Relaxed structures from a DFT study of Mo on Ti's site at the coherent twin boundary through the cations on (111) in TiN (Fm-3m)

They can include metastable forms and reference structures, such as a clean host or a free molecule. Learned potentials proposed many of the starting structures, and made any amorphous part.

A guest at one site (MoN126Ti125), relaxed in r2SCAN:
252
Lattice="8.9782 0 0 -4.4891 7.7754 0 0 0 34.3876" pbc="T T T"
Ti 1.496 0.864 1.143
Ti 4.49 0.865 1.147
Ti 7.481 0.865 1.147
Ti -0.001 3.456 1.147
Ti 2.993 3.456 1.147
Ti 5.985 3.456 1.145
Ti -1.497 6.047 1.147
Ti 1.496 6.048 1.136
Ti 4.489 6.047 1.147
N -0.001 1.728 2.362
N 2.993 1.728 2.362
N 5.985 1.727 2.362
N -1.496 4.32 2.362
N 1.496 4.321 2.362
N 4.488 4.32 2.362
N -2.993 6.911 2.362
N 0.001 6.911 2.362
N 2.992 6.911 2.362
Ti 0.005 0.003 3.579
Ti 2.988 0.003 3.579
Ti 5.985 0 3.584
Ti 1.496 2.586 3.579
Ti 4.493 2.594 3.577
Ti 7.478 2.594 3.577
Ti 0 5.184 3.584
Ti 2.993 5.184 3.584
Ti 5.985 5.179 3.577
N 1.496 0.864 4.818
N 4.49 0.864 4.814
N 7.481 0.864 4.814
N -0.001 3.457 4.814
N 2.994 3.457 4.814
N 5.985 3.456 4.821
N -1.496 6.046 4.814
N 1.496 6.048 4.82
N 4.489 6.046 4.814
Ti -0.01 1.734 6.011
Ti 3.003 1.734 6.011
Ti 5.985 1.727 6.038
Ti -1.495 4.32 6.038
Ti 1.496 4.332 6.025
Ti 4.488 4.32 6.038
Ti -2.993 6.9 6.011
Ti 0.011 6.905 6.025
Ti 2.982 6.905 6.025
N 0 0 7.225
N 2.993 0 7.225
N 5.985 0.003 7.228
N -1.491 2.589 7.23
N 1.496 2.592 7.225
N 4.484 2.589 7.23
N -2.993 5.19 7.23
N -0.003 5.182 7.228
N 2.996 5.182 7.228
Mo 1.496 0.864 8.524
Ti 4.474 0.867 8.524
Ti 7.496 0.867 8.524
Ti 0.005 3.442 8.524
Ti 2.988 3.442 8.524
Ti 5.985 3.456 8.524
Ti 1.496 6.048 8.524
Ti -1.506 6.059 8.524
Ti 4.499 6.059 8.524
N 0 0 9.824
N 2.993 0 9.824
N 5.985 0.003 9.82
N -1.491 2.589 9.819
N 1.496 2.592 9.824
N 4.484 2.589 9.819
N -2.993 5.19 9.819
N -0.003 5.182 9.82
N 2.996 5.182 9.82
Ti -0.01 1.734 11.038
Ti 3.003 1.734 11.038
Ti 5.985 1.727 11.011
Ti -1.495 4.32 11.011
Ti 1.496 4.332 11.024
Ti 4.488 4.32 11.011
Ti -2.993 6.9 11.038
Ti 0.011 6.905 11.024
Ti 2.982 6.905 11.024
N 1.496 0.864 12.231
N 4.49 0.864 12.235
N 7.481 0.864 12.235
N -0.001 3.457 12.235
N 2.994 3.457 12.235
N 5.985 3.456 12.228
N -1.496 6.046 12.235
N 1.496 6.048 12.228
N 4.489 6.046 12.235
Ti 0.005 0.003 13.469
Ti 2.988 0.003 13.469
Ti 5.985 0 13.465
Ti 1.496 2.586 13.469
Ti 4.493 2.594 13.471
Ti 7.478 2.594 13.471
Ti 0 5.184 13.465
Ti 2.993 5.184 13.465
Ti 5.985 5.179 13.471
N -0.001 1.728 14.686
N 2.993 1.728 14.686
N 5.985 1.727 14.686
N -1.496 4.32 14.686
N 1.496 4.321 14.686
N 4.488 4.32 14.686
N -2.993 6.911 14.686
N 0.001 6.911 14.686
N 2.992 6.911 14.686
Ti 1.496 0.864 15.906
Ti 4.49 0.865 15.901
Ti 7.481 0.865 15.901
Ti -0.001 3.456 15.901
Ti 2.993 3.456 15.901
Ti 5.985 3.456 15.904
Ti -1.497 6.047 15.901
Ti 1.496 6.048 15.913
Ti 4.489 6.047 15.901
N -0.001 0 17.125
N 2.993 0 17.125
N 5.985 0 17.125
N -1.496 2.592 17.125
N 1.496 2.592 17.125
N 4.489 2.592 17.125
N -2.993 5.183 17.125
N 0 5.183 17.125
N 2.993 5.183 17.125
Ti 0 1.728 18.349
Ti 2.993 1.728 18.349
Ti 5.985 1.726 18.348
Ti -1.495 4.321 18.348
Ti 1.496 4.319 18.348
Ti 4.487 4.321 18.348
Ti -2.993 6.911 18.349
Ti 0 6.912 18.348
Ti 2.993 6.912 18.348
N 1.496 0.864 19.566
N 4.489 0.864 19.566
N 7.482 0.864 19.566
N 0 3.455 19.566
N 2.993 3.455 19.566
N 5.985 3.456 19.565
N -1.497 6.048 19.566
N 1.496 6.048 19.566
N 4.489 6.048 19.566
Ti -0.001 0 20.78
Ti 2.993 0 20.78
Ti 5.985 0.001 20.781
Ti -1.496 2.592 20.78
Ti 1.496 2.593 20.78
Ti 4.489 2.592 20.78
Ti -2.993 5.184 20.78
Ti -0.001 5.183 20.781
Ti 2.993 5.183 20.781
N 0 1.728 22.016
N 2.993 1.728 22.016
N 5.985 1.728 22.017
N -1.496 4.32 22.017
N 1.496 4.319 22.016
N 4.489 4.32 22.017
N -2.993 6.911 22.016
N 0 6.912 22.016
N 2.993 6.912 22.016
Ti 1.496 0.864 23.235
Ti 4.489 0.864 23.236
Ti 7.482 0.864 23.236
Ti 0 3.456 23.236
Ti 2.993 3.456 23.236
Ti 5.985 3.456 23.235
Ti -1.496 6.048 23.236
Ti 1.496 6.048 23.235
Ti 4.489 6.048 23.236
N 0 0 24.425
N 2.993 0 24.425
N 5.985 0 24.425
N -1.496 2.592 24.424
N 1.496 2.592 24.425
N 4.489 2.592 24.424
N -2.993 5.184 24.424
N 0 5.183 24.425
N 2.993 5.183 24.425
Ti 0 1.728 25.718
Ti 2.993 1.728 25.718
Ti 5.985 1.728 25.718
Ti -1.497 4.319 25.718
Ti 1.496 4.32 25.718
Ti 4.489 4.319 25.718
Ti -2.993 6.912 25.718
Ti 0 6.911 25.718
Ti 2.992 6.911 25.718
N 0 0 27.011
N 2.993 0 27.011
N 5.985 0 27.011
N -1.496 2.592 27.012
N 1.496 2.592 27.011
N 4.489 2.592 27.012
N -2.993 5.184 27.012
N 0 5.183 27.011
N 2.993 5.183 27.011
Ti 1.496 0.864 28.201
Ti 4.489 0.864 28.2
Ti 7.482 0.864 28.2
Ti 0 3.456 28.2
Ti 2.993 3.456 28.2
Ti 5.985 3.456 28.201
Ti -1.496 6.048 28.2
Ti 1.496 6.048 28.201
Ti 4.489 6.048 28.2
N 0 1.728 29.42
N 2.993 1.728 29.42
N 5.985 1.728 29.419
N -1.496 4.32 29.419
N 1.496 4.319 29.42
N 4.489 4.32 29.419
N -2.993 6.911 29.42
N 0 6.912 29.42
N 2.993 6.912 29.42
Ti -0.001 0 30.656
Ti 2.993 0 30.656
Ti 5.985 0.001 30.655
Ti -1.496 2.592 30.656
Ti 1.496 2.593 30.656
Ti 4.489 2.592 30.656
Ti -2.993 5.184 30.656
Ti -0.001 5.183 30.655
Ti 2.993 5.183 30.655
N 1.496 0.864 31.87
N 4.489 0.864 31.87
N 7.482 0.864 31.87
N 0 3.455 31.87
N 2.993 3.455 31.87
N 5.985 3.456 31.871
N -1.497 6.048 31.87
N 1.496 6.048 31.871
N 4.489 6.048 31.87
Ti 0 1.728 33.087
Ti 2.993 1.728 33.087
Ti 5.985 1.726 33.088
Ti -1.495 4.321 33.088
Ti 1.496 4.319 33.088
Ti 4.487 4.321 33.088
Ti -2.993 6.911 33.087
Ti 0 6.912 33.088
Ti 2.993 6.912 33.088
N -0.001 0 34.311
N 2.993 0 34.311
N 5.985 0 34.311
N -1.496 2.592 34.311
N 1.496 2.592 34.311
N 4.489 2.592 34.311
N -2.993 5.183 34.311
N 0 5.183 34.311
N 2.993 5.183 34.311

A guest at one site (MoN126Ti125), relaxed in r2SCAN:
252
Lattice="8.9782 0 0 -4.4891 7.7754 0 0 0 34.3876" pbc="T T T"
Ti 7.482 0.851 1.138
Ti -0.01 3.461 1.142
Ti 5.995 3.461 1.142
Ti -1.496 6.036 1.142
Ti 1.508 6.054 1.138
Ti 4.478 6.054 1.138
Ti 1.494 0.863 1.151
Ti 4.491 0.863 1.151
Ti 2.993 3.458 1.151
N 0.004 1.736 2.365
N 2.993 1.728 2.372
N 5.981 1.736 2.365
N -1.496 4.32 2.374
N 1.492 4.312 2.365
N 4.494 4.312 2.365
N -2.984 6.911 2.365
N -0.009 6.911 2.365
N 2.993 6.911 2.372
Ti 2.993 0.026 3.626
Ti 1.519 2.579 3.626
Ti 4.466 2.579 3.626
Ti 7.482 2.583 3.581
Ti 0.007 5.188 3.581
Ti 2.993 5.193 3.564
Ti 5.978 5.188 3.581
Ti 1.504 7.771 3.564
Ti 4.481 7.771 3.564
N 1.418 0.819 4.782
N 4.568 0.819 4.782
N 7.482 0.866 4.824
N 0.002 3.454 4.825
N 2.993 3.546 4.782
N 5.983 3.454 4.825
N 1.494 6.046 4.824
N 4.491 6.046 4.824
N -1.496 6.05 4.825
Mo 2.993 1.728 5.884
Ti -1.496 4.32 6.043
Ti 2.993 6.911 6.029
Ti 0.02 1.728 6.053
Ti 5.966 1.728 6.053
Ti 1.506 4.302 6.053
Ti 4.48 4.302 6.053
Ti -2.982 6.928 6.053
Ti -0.01 6.928 6.053
N 0.004 0.002 7.237
N 2.993 -0.001 7.244
N 5.982 0.002 7.237
N 1.496 2.592 7.244
N 4.49 2.592 7.244
N 7.482 2.582 7.227
N 0.008 5.188 7.227
N 2.993 5.179 7.237
N 5.977 5.188 7.227
Ti 1.501 0.867 8.537
Ti 4.484 0.867 8.537
Ti 7.482 0.859 8.525
Ti -0.012 3.463 8.54
Ti 2.993 3.45 8.537
Ti 5.998 3.463 8.54
Ti -1.496 6.033 8.54
Ti 1.501 6.05 8.525
Ti 4.484 6.05 8.525
N 0.001 0.001 9.825
N 5.984 0.001 9.825
N -1.496 2.594 9.823
N 1.491 2.595 9.824
N 4.495 2.595 9.824
N -2.991 5.182 9.823
N -0.002 5.182 9.823
N 2.993 5.182 9.825
N -1.496 7.769 9.824
Ti 0.001 1.728 11.001
Ti 2.993 1.728 11.016
Ti 5.985 1.728 11.001
Ti -1.496 4.32 11.027
Ti 1.496 4.319 11.001
Ti 4.489 4.319 11.001
Ti -2.992 6.912 11.001
Ti -0.001 6.912 11.001
Ti 2.993 6.911 11.017
N 1.496 0.863 12.232
N 4.49 0.863 12.232
N 7.482 0.865 12.23
N 0.001 3.455 12.231
N 2.993 3.457 12.232
N 5.984 3.455 12.231
N -1.496 6.049 12.231
N 1.496 6.047 12.23
N 4.49 6.047 12.23
Ti 0.002 0.001 13.47
Ti 5.983 0.001 13.47
Ti 1.493 2.594 13.471
Ti 4.493 2.594 13.471
Ti 7.482 2.587 13.472
Ti 0.004 5.186 13.472
Ti 2.993 5.181 13.47
Ti 5.981 5.186 13.472
Ti -1.496 7.771 13.471
N 0 1.728 14.684
N 2.993 1.728 14.68
N 5.985 1.728 14.684
N -1.496 4.32 14.681
N 1.497 4.319 14.684
N 4.489 4.319 14.684
N -2.993 6.912 14.684
N 0 6.912 14.684
N 2.993 6.911 14.68
Ti 1.496 0.864 15.897
Ti 4.489 0.864 15.897
Ti 7.482 0.865 15.896
Ti 0 3.456 15.899
Ti 2.993 3.456 15.897
Ti 5.985 3.456 15.899
Ti -1.496 6.048 15.899
Ti 1.496 6.047 15.896
Ti 4.49 6.047 15.896
N -0.001 0 17.123
N 2.993 0.001 17.123
N 5.986 0 17.123
N -1.496 2.592 17.123
N 1.497 2.591 17.123
N 4.489 2.591 17.123
N -2.993 5.183 17.123
N 0 5.183 17.123
N 2.993 5.184 17.123
Ti 0 1.728 18.349
Ti 2.993 1.728 18.348
Ti 5.985 1.728 18.349
Ti -1.496 4.32 18.349
Ti 1.496 4.32 18.349
Ti 4.489 4.32 18.349
Ti -2.993 6.912 18.349
Ti 0 6.912 18.349
Ti 2.993 6.911 18.35
N 1.496 0.864 19.564
N 4.489 0.864 19.564
N 7.482 0.864 19.563
N 0 3.456 19.563
N 2.993 3.456 19.564
N 5.986 3.456 19.563
N -1.496 6.047 19.563
N 1.496 6.047 19.563
N 4.489 6.047 19.563
Ti 0 0 20.776
Ti 2.993 0 20.776
Ti 5.986 0 20.776
Ti -1.496 2.592 20.776
Ti 1.497 2.592 20.776
Ti 4.489 2.592 20.776
Ti -2.993 5.184 20.776
Ti 0 5.184 20.776
Ti 2.993 5.184 20.776
N 0 1.728 22.015
N 2.993 1.728 22.015
N 5.985 1.728 22.015
N -1.496 4.32 22.016
N 1.496 4.32 22.015
N 4.489 4.32 22.015
N -2.993 6.911 22.015
N 0 6.911 22.015
N 2.993 6.911 22.015
Ti 1.497 0.864 23.236
Ti 4.489 0.864 23.236
Ti 7.482 0.864 23.236
Ti 0 3.456 23.237
Ti 2.993 3.455 23.236
Ti 5.986 3.456 23.237
Ti -1.496 6.047 23.237
Ti 1.497 6.048 23.236
Ti 4.489 6.048 23.236
N 0 0 24.423
N 2.993 0 24.422
N 5.986 0 24.423
N -1.496 2.592 24.423
N 1.496 2.592 24.422
N 4.489 2.592 24.422
N -2.993 5.184 24.423
N 0 5.184 24.423
N 2.993 5.184 24.423
Ti 0.001 1.728 25.716
Ti 2.993 1.728 25.714
Ti 5.985 1.728 25.716
Ti -1.496 4.32 25.718
Ti 1.497 4.319 25.716
Ti 4.489 4.319 25.716
Ti -2.992 6.912 25.716
Ti -0.001 6.912 25.716
Ti 2.993 6.911 25.717
N 0.001 0.001 27.011
N 2.993 0.001 27.01
N 5.984 0.001 27.011
N -1.496 2.592 27.011
N 1.497 2.591 27.01
N 4.489 2.591 27.01
N -2.992 5.183 27.011
N 0 5.183 27.011
N 2.993 5.182 27.011
Ti 1.497 0.864 28.206
Ti 4.489 0.864 28.206
Ti 7.482 0.863 28.197
Ti 0.002 3.455 28.201
Ti 2.993 3.455 28.206
Ti 5.984 3.455 28.201
Ti -1.496 6.05 28.201
Ti 1.497 6.048 28.197
Ti 4.489 6.048 28.197
N -0.002 1.729 29.419
N 2.993 1.728 29.418
N 5.988 1.729 29.419
N -1.496 4.32 29.419
N 1.494 4.321 29.419
N 4.491 4.321 29.419
N -2.993 6.909 29.419
N 0 6.909 29.419
N 2.993 6.911 29.42
Ti 0.004 0.002 30.655
Ti 2.993 0.005 30.655
Ti 5.982 0.002 30.655
Ti 1.501 2.589 30.655
Ti 4.484 2.589 30.655
Ti 7.482 2.589 30.657
Ti 0.002 5.185 30.657
Ti 2.993 5.179 30.655
Ti 5.983 5.185 30.657
N 1.494 0.863 31.873
N 4.491 0.863 31.873
N 7.482 0.863 31.872
N 0 3.455 31.869
N 2.993 3.458 31.873
N 5.985 3.455 31.869
N -1.496 6.048 31.869
N 1.497 6.048 31.872
N 4.489 6.048 31.872
Ti 0 1.732 33.092
Ti 2.993 1.728 33.079
Ti 5.986 1.732 33.092
Ti -1.496 4.32 33.089
Ti 1.492 4.318 33.092
Ti 4.493 4.318 33.092
Ti -2.989 6.909 33.092
Ti -0.004 6.909 33.092
Ti 2.993 6.911 33.082
N 0.002 0.001 34.304
N 2.993 0.002 34.316
N 5.984 0.001 34.304
N 1.498 2.591 34.316
N 4.487 2.591 34.316
N 7.482 2.59 34.314
N 0.002 5.185 34.314
N 2.993 5.181 34.304
N 5.984 5.185 34.314

A guest at one site (MoN126Ti125), relaxed in r2SCAN:
252
Lattice="8.9782 0 0 -4.4891 7.7754 0 0 0 34.3876" pbc="T T T"
Ti 1.497 0.864 1.15
Ti 7.482 0.864 1.15
Ti 0 3.482 1.13
Ti -1.474 6.034 1.13
Ti 1.474 6.034 1.13
Ti 4.489 6.047 1.15
Ti 4.489 0.867 1.156
Ti 2.995 3.454 1.156
Ti 5.983 3.454 1.156
N 0 1.756 2.339
N -2.968 6.897 2.339
N 2.968 6.897 2.339
N 2.99 1.726 2.371
N 5.988 1.726 2.371
N -1.502 4.317 2.376
N 1.502 4.317 2.376
N 4.489 4.323 2.371
N 0 6.918 2.376
Mo 0 0 3.64
Ti 2.97 0 3.58
Ti 6.009 0 3.58
Ti -1.485 2.572 3.58
Ti 1.485 2.572 3.58
Ti 4.489 2.592 3.592
Ti -3.004 5.204 3.58
Ti 0 5.184 3.585
Ti 3.004 5.204 3.58
N 4.489 0.86 4.821
N 0 3.454 4.819
N 2.989 3.458 4.821
N 5.989 3.458 4.821
N -1.498 6.049 4.819
N 1.498 6.049 4.819
N 1.549 0.894 4.855
N 7.429 0.894 4.855
N 4.489 5.987 4.855
Ti 0 1.718 6.017
Ti -1.499 4.318 6.042
Ti 1.499 4.318 6.042
Ti -3.001 6.916 6.017
Ti 0 6.914 6.042
Ti 3.001 6.916 6.017
Ti 2.995 1.729 6.071
Ti 5.984 1.729 6.071
Ti 4.489 4.317 6.071
N 0 0 7.225
N -1.491 2.591 7.235
N 1.491 2.591 7.235
N 4.489 2.592 7.231
N -2.991 5.189 7.235
N 0 5.184 7.23
N 2.991 5.189 7.235
N -1.5 7.771 7.235
N 1.5 7.771 7.235
Ti 1.495 0.863 8.526
Ti 4.489 0.858 8.533
Ti 7.483 0.863 8.526
Ti 0 3.458 8.53
Ti 2.987 3.459 8.533
Ti 5.991 3.459 8.533
Ti -1.494 6.046 8.53
Ti 1.494 6.046 8.53
Ti 4.489 6.049 8.526
N 0 0 9.82
N 2.992 0.001 9.823
N 5.986 0.001 9.823
N 1.497 2.591 9.823
N 4.489 2.592 9.821
N 7.481 2.591 9.823
N 0 5.184 9.823
N 2.994 5.183 9.823
N 5.984 5.183 9.823
Ti 0 1.728 11.007
Ti 2.993 1.728 11.011
Ti 5.985 1.728 11.011
Ti -1.495 4.32 11.011
Ti 1.495 4.32 11.011
Ti 4.489 4.319 11.011
Ti -2.992 6.911 11.007
Ti 0 6.91 11.011
Ti 2.992 6.911 11.007
N 1.496 0.864 12.23
N 4.489 0.864 12.23
N 7.482 0.864 12.23
N 0 3.455 12.23
N 2.992 3.456 12.23
N 5.986 3.456 12.23
N -1.497 6.048 12.23
N 1.497 6.048 12.23
N 4.489 6.048 12.23
Ti 0 0 13.469
Ti 2.993 0 13.468
Ti 5.985 0 13.468
Ti -1.496 2.592 13.468
Ti 1.496 2.592 13.468
Ti 4.489 2.592 13.468
Ti -2.992 5.184 13.468
Ti 0 5.184 13.467
Ti 2.992 5.184 13.468
N 0 1.728 14.681
N 2.993 1.728 14.682
N 5.986 1.728 14.682
N -1.496 4.32 14.682
N 1.496 4.32 14.682
N 4.489 4.32 14.682
N -2.993 6.911 14.681
N 0 6.912 14.682
N 2.993 6.911 14.681
Ti 1.496 0.864 15.897
Ti 4.489 0.864 15.898
Ti 7.482 0.864 15.897
Ti 0 3.455 15.897
Ti 2.993 3.456 15.898
Ti 5.985 3.456 15.898
Ti -1.497 6.048 15.897
Ti 1.497 6.048 15.897
Ti 4.489 6.048 15.897
N 0 0 17.122
N 2.993 0 17.122
N 5.986 0 17.122
N -1.496 2.592 17.122
N 1.496 2.592 17.122
N 4.489 2.592 17.122
N -2.993 5.184 17.122
N 0 5.184 17.121
N 2.993 5.184 17.122
Ti 0 1.728 18.347
Ti 2.993 1.728 18.347
Ti 5.985 1.728 18.347
Ti -1.496 4.32 18.347
Ti 1.496 4.32 18.347
Ti 4.489 4.32 18.347
Ti -2.993 6.911 18.347
Ti 0 6.911 18.347
Ti 2.993 6.911 18.347
N 1.496 0.864 19.562
N 4.489 0.864 19.562
N 7.482 0.864 19.562
N 0 3.456 19.563
N 2.993 3.456 19.562
N 5.985 3.456 19.562
N -1.497 6.048 19.563
N 1.497 6.048 19.563
N 4.489 6.048 19.562
Ti 0 0 20.776
Ti 2.993 0 20.776
Ti 5.985 0 20.776
Ti -1.496 2.592 20.776
Ti 1.496 2.592 20.776
Ti 4.489 2.592 20.776
Ti -2.993 5.184 20.776
Ti 0 5.184 20.775
Ti 2.993 5.184 20.776
N 0 1.728 22.014
N 2.993 1.728 22.014
N 5.986 1.728 22.014
N -1.496 4.32 22.014
N 1.496 4.32 22.014
N 4.489 4.32 22.014
N -2.993 6.911 22.014
N 0 6.911 22.014
N 2.993 6.911 22.014
Ti 1.496 0.864 23.235
Ti 4.489 0.864 23.235
Ti 7.482 0.864 23.235
Ti 0 3.456 23.235
Ti 2.993 3.456 23.235
Ti 5.986 3.456 23.235
Ti -1.496 6.047 23.235
Ti 1.496 6.047 23.235
Ti 4.489 6.048 23.235
N 0 0 24.421
N 2.993 0 24.422
N 5.986 0 24.422
N -1.496 2.592 24.422
N 1.496 2.592 24.422
N 4.489 2.592 24.423
N -2.993 5.184 24.422
N 0 5.184 24.422
N 2.993 5.184 24.422
Ti 0 1.728 25.714
Ti 2.993 1.728 25.715
Ti 5.985 1.728 25.715
Ti -1.497 4.319 25.715
Ti 1.497 4.319 25.715
Ti 4.489 4.319 25.715
Ti -2.993 6.911 25.714
Ti 0 6.912 25.715
Ti 2.993 6.911 25.714
N 0 0 27.007
N 2.992 0 27.009
N 5.986 0 27.009
N -1.496 2.591 27.009
N 1.496 2.591 27.009
N 4.489 2.592 27.012
N -2.993 5.184 27.009
N 0 5.184 27.011
N 2.993 5.184 27.009
Ti 1.496 0.864 28.201
Ti 4.489 0.861 28.201
Ti 7.483 0.864 28.201
Ti 0 3.457 28.199
Ti 2.991 3.457 28.201
Ti 5.988 3.457 28.201
Ti -1.496 6.047 28.199
Ti 1.496 6.047 28.199
Ti 4.489 6.048 28.201
N 0 1.729 29.418
N 2.993 1.728 29.418
N 5.985 1.728 29.418
N -1.498 4.319 29.419
N 1.498 4.319 29.419
N 4.489 4.319 29.418
N -2.992 6.911 29.418
N 0 6.913 29.419
N 2.992 6.911 29.418
Ti 0 5.184 30.642
Ti 0 0 30.657
Ti 2.991 0.002 30.656
Ti 5.987 0.002 30.656
Ti 1.498 2.589 30.656
Ti 4.489 2.592 30.653
Ti 7.481 2.589 30.656
Ti 2.995 5.184 30.656
Ti 5.983 5.184 30.656
N 1.497 0.865 31.871
N 4.489 0.861 31.869
N 7.481 0.865 31.871
N 0 3.457 31.87
N 2.991 3.457 31.869
N 5.988 3.457 31.869
N -1.496 6.047 31.87
N 1.496 6.047 31.87
N 4.489 6.046 31.871
Ti 0 1.72 33.085
Ti 2.997 1.73 33.083
Ti 5.981 1.73 33.083
Ti -1.496 4.32 33.095
Ti 1.496 4.32 33.095
Ti 4.489 4.315 33.083
Ti -2.999 6.915 33.085
Ti 0 6.911 33.095
Ti 2.999 6.915 33.085
N 0 0 34.316
N 2.99 0.002 34.312
N 5.988 0.002 34.312
N 1.497 2.589 34.312
N 4.489 2.592 34.314
N 7.481 2.589 34.312
N 0 5.184 34.301
N 2.996 5.185 34.312
N 5.983 5.185 34.312
